Relaxed surfaces of Ni2TiSi (P63/mmc)

Miller indices refer to the conventional cell with roughly a = 3.9 Å, c = 7.7 Å. A slab's termination, or an adsorbate's site, needn't be the most stable one. Unless it was free, the lattice is the bulk crystal's, which may come from another functional.

A (0001) slab with Ni2Si beyond the crystal's formula (Ni8Si4Ti3), relaxed in r2SCAN:
15
Lattice="3.8639 0 0 -1.932 3.3463 0 0 0 27.4467" pbc="T T F"
Ni 1.932 1.115 7.503
Si 0 0 8.049
Ni 0 2.231 8.618
Ti 1.932 1.115 9.886
Ni 0 2.231 11.164
Si 0 0 11.834
Ni 1.932 1.115 12.457
Ti 0 2.231 13.723
Ni 1.932 1.115 14.989
Si 0 0 15.612
Ni 0 2.231 16.283
Ti 1.932 1.115 17.561
Ni 0 2.231 18.828
Si 0 0 19.397
Ni 1.932 1.115 19.944

A (0001) slab with Ti beyond the crystal's formula (Ni6Si3Ti4), relaxed in r2SCAN:
13
Lattice="3.8639 0 0 -1.932 3.3463 0 0 0 26.1633" pbc="T T F"
Ti 0 2.231 7.524
Ni 1.932 1.115 8.484
Si 0 0 9.196
Ni 0 2.231 9.908
Ti 1.932 1.115 11.163
Ni 0 2.231 12.44
Si 0 0 13.082
Ni 1.932 1.115 13.723
Ti 0 2.231 15
Ni 1.932 1.115 16.256
Si 0 0 16.967
Ni 0 2.231 17.679
Ti 1.932 1.115 18.639

A (0001) slab with Ni2Si2 beyond the crystal's formula (Ni14Si8Ti6), relaxed in r2SCAN:
28
Lattice="3.8639 0 0 0 6.6925 0 0 0 27.4467" pbc="T T F"
Ni 1.932 5.569 7.562
Si 0 0.009 8.097
Si 1.932 3.355 8.236
Ni 1.932 1.132 8.643
Ni 0 4.442 8.667
Ti 0 2.182 9.767
Ti 1.932 5.612 9.908
Ni 1.932 1.114 11.189
Ni 0 4.463 11.192
Si 0 0.005 11.806
Si 1.932 3.342 11.787
Ni 0 2.235 12.448
Ni 1.932 5.575 12.468
Ti 1.932 1.123 13.723
Ti 0 4.455 13.723
Ni 0 2.235 14.999
Ni 1.932 5.575 14.979
Si 0 0.005 15.64
Si 1.932 3.342 15.66
Ni 1.932 1.114 16.257
Ni 0 4.463 16.255
Ti 1.932 5.612 17.539
Ti 0 2.182 17.679
Ni 1.932 1.132 18.804
Ni 0 4.442 18.78
Si 1.932 3.355 19.21
Si 0 0.009 19.35
Ni 1.932 5.569 19.884
